Relaxed structures: K2WCl4Br2

One point defect at a time was put into K2WCl4Br2: Cl vacancy; W-on-Br antisite; Cu interstitial. The perfect cell has 36 atoms. Its lattice was held, and the atoms relaxed.

A neutral Cl vacancy in K2WCl4Br2 (I4/m), 36-atom cell, relaxed in r2SCAN:
35
Lattice="-6.9188 -6.9188 0 -6.9188 6.9188 0 0 -6.9188 -10.5475" pbc="T T T"
Cl -8.66 -8.622 -10.537
W -6.974 -6.951 -10.535
Cl -8.633 -5.259 -10.531
Cl -5.275 -5.293 -10.519
Cl -5.301 -1.721 -10.529
K -6.881 -10.406 -8.251
K -3.512 -7.021 -8.195
K -10.476 -6.908 -8.218
K -6.976 -3.484 -8.198
Br -6.993 -6.975 -7.971
Br -6.98 -0.005 -7.993
Br -3.553 -3.61 -7.813
Br -10.335 -3.449 -7.826
Cl -4.745 -5.669 -5.274
Cl -11.433 -5.455 -5.274
Cl -8.194 -4.514 -5.274
Cl -1.339 -3.875 -5.274
W -3.62 -3.717 -5.274
W -10.29 -3.389 -5.274
Cl -12.309 -2.195 -5.274
Cl -4.901 -1.834 -5.274
Cl -9.114 -1.339 -5.274
Br -3.553 -3.61 -2.735
Br -10.335 -3.449 -2.722
Br -6.993 -6.975 -2.577
Br -6.98 -0.005 -2.555
K -10.43 -0.102 -2.353
K -6.976 -3.484 -2.349
K -3.558 0.011 -2.33
K -6.881 3.431 -2.297
Cl -5.275 -5.293 -0.028
Cl -5.301 -1.721 -0.019
Cl -1.741 -1.703 -0.011
W -0.055 -0.032 -0.012
Cl -1.714 1.66 -0.017

A neutral Cl vacancy in K2WCl4Br2 (I4/m), 36-atom cell, relaxed in PBEsol:
35
Lattice="-6.9086 -6.9086 0 -6.9086 6.9086 0 0 -6.9086 -10.1729" pbc="T T T"
Cl -8.627 -8.611 -10.161
W -6.946 -6.944 -10.162
Cl -8.604 -5.26 -10.154
Cl -5.258 -5.29 -10.145
Cl -5.278 -1.714 -10.143
K -6.85 -10.393 -7.967
K -3.494 -7.015 -7.904
K -10.448 -6.892 -7.909
K -6.973 -3.477 -7.894
Br -6.965 -6.97 -7.629
Br -3.565 -3.604 -7.596
Br -10.331 -3.449 -7.608
Br -6.964 -0.008 -7.645
Cl -4.782 -5.623 -5.086
Cl -11.475 -5.438 -5.086
Cl -8.233 -4.55 -5.086
Cl -1.36 -3.839 -5.086
W -3.63 -3.698 -5.086
W -10.302 -3.393 -5.086
Cl -12.31 -2.187 -5.086
Cl -4.864 -1.798 -5.086
Cl -9.115 -1.359 -5.086
Br -3.565 -3.604 -2.577
Br -10.331 -3.449 -2.565
Br -6.965 -6.97 -2.544
Br -6.964 -0.008 -2.528
K -6.973 -3.477 -2.279
K -10.402 -0.106 -2.269
K -3.539 0.017 -2.264
K -6.85 3.424 -2.205
Cl -5.278 -1.714 -0.03
Cl -1.718 -1.703 -0.012
W -0.037 -0.035 -0.01
Cl -12.167 1.618 -0.028
Cl -1.695 1.648 -0.019

A neutral W-on-Br antisite in K2WCl4Br2 (I4/m), 36-atom cell, relaxed in r2SCAN:
{"group": "I4", "cell": {"a": 9.785, "c": 21.095}, "sites": [["Br", "2a", 0, 0, 0.1302], ["Br", "2a", 0, 0, 0.6227], ["Br", "2a", 0, 0, 0.8881], ["Br", "4b", 0, 0.5, 0.1447], ["Br", "4b", 0, 0.5, 0.3859], ["Cl", "8c", 0.0002, 0.7574, 0.0085], ["Cl", "8c", 0.0003, 0.7718, 0.4673], ["Cl", "8c", 0.0006, 0.738, 0.7633], ["Cl", "8c", 0.0008, 0.7571, 0.2722], ["K", "8c", 0.2335, 0.7664, 0.6088], ["K", "8c", 0.2355, 0.7643, 0.8798], ["W", "2a", 0, 0, 0.0099], ["W", "2a", 0, 0, 0.3194], ["W", "2a", 0, 0, 0.4296], ["W", "4b", 0, 0.5, 0.2696]]}

A neutral W-on-Br antisite in K2WCl4Br2 (I4/m), 36-atom cell, relaxed in PBEsol:
{"group": "I4", "cell": {"a": 9.77, "c": 20.346}, "sites": [["Br", "2a", 0, 0, 0.1339], ["Br", "2a", 0, 0, 0.6217], ["Br", "2a", 0, 0, 0.8861], ["Br", "4b", 0, 0.5, 0.1429], ["Br", "4b", 0, 0.5, 0.3895], ["Cl", "8c", 0, 0.2609, 0.7637], ["Cl", "8c", 0.0001, 0.2446, 0.2698], ["Cl", "8c", 0.0002, 0.242, 0.0095], ["Cl", "8c", 0.0004, 0.2277, 0.4665], ["K", "8c", 0.2313, 0.2314, 0.6111], ["K", "8c", 0.2351, 0.2354, 0.8791], ["W", "2a", 0, 0, 0.0104], ["W", "2a", 0, 0, 0.3146], ["W", "2a", 0, 0, 0.429], ["W", "4b", 0, 0.5, 0.2702]]}

A neutral Cu interstitial in K2WCl4Br2 (I4/m), 36-atom cell, spin-polarized, relaxed in PBEsol (doubtful):
37
Lattice="-6.9086 -6.9086 0 -6.9086 6.9086 0 0 -6.9086 -10.1729" pbc="T T T"
Br -7.02 -6.885 -7.646
K -3.478 -6.903 -7.571
Br -10.442 -3.576 -7.628
Br -3.468 -3.356 -7.622
Br -6.804 0.091 -7.644
K -6.946 -3.429 -7.466
K -6.984 -10.291 -7.357
K -10.337 -6.959 -7.028
Cl -5.156 -5.145 -5.205
Cl -1.793 -5.114 -5.158
Cl -12.089 -1.799 -5.158
Cl -8.725 -1.784 -5.226
W -10.403 -3.467 -5.09
W -3.494 -3.467 -5.083
Cl -8.701 -5.114 -5.015
Cl -5.18 -1.799 -5.015
Cl -5.156 1.764 -4.968
Cl -1.817 -1.784 -4.947
K -10.337 -0.051 -3.145
K -6.984 -3.382 -2.816
K -6.946 3.479 -2.707
Br -10.377 -3.356 -2.551
K -3.478 0.005 -2.602
Br -6.804 -6.818 -2.528
Br -3.534 -3.576 -2.545
Br -7.02 0.024 -2.527
W -6.882 -6.821 0
Cl -5.86 -4.593 0
Cl -8.266 -1.956 0
Cl -11.715 -1.2 0
Cl -4.973 -1.185 0
W -7.001 0.007 0
Cu -11.138 0.884 0
Cl -2.037 1.219 0
Cl -9.01 1.401 0
Cl -5.791 2.047 0
Cl -8.055 4.956 0
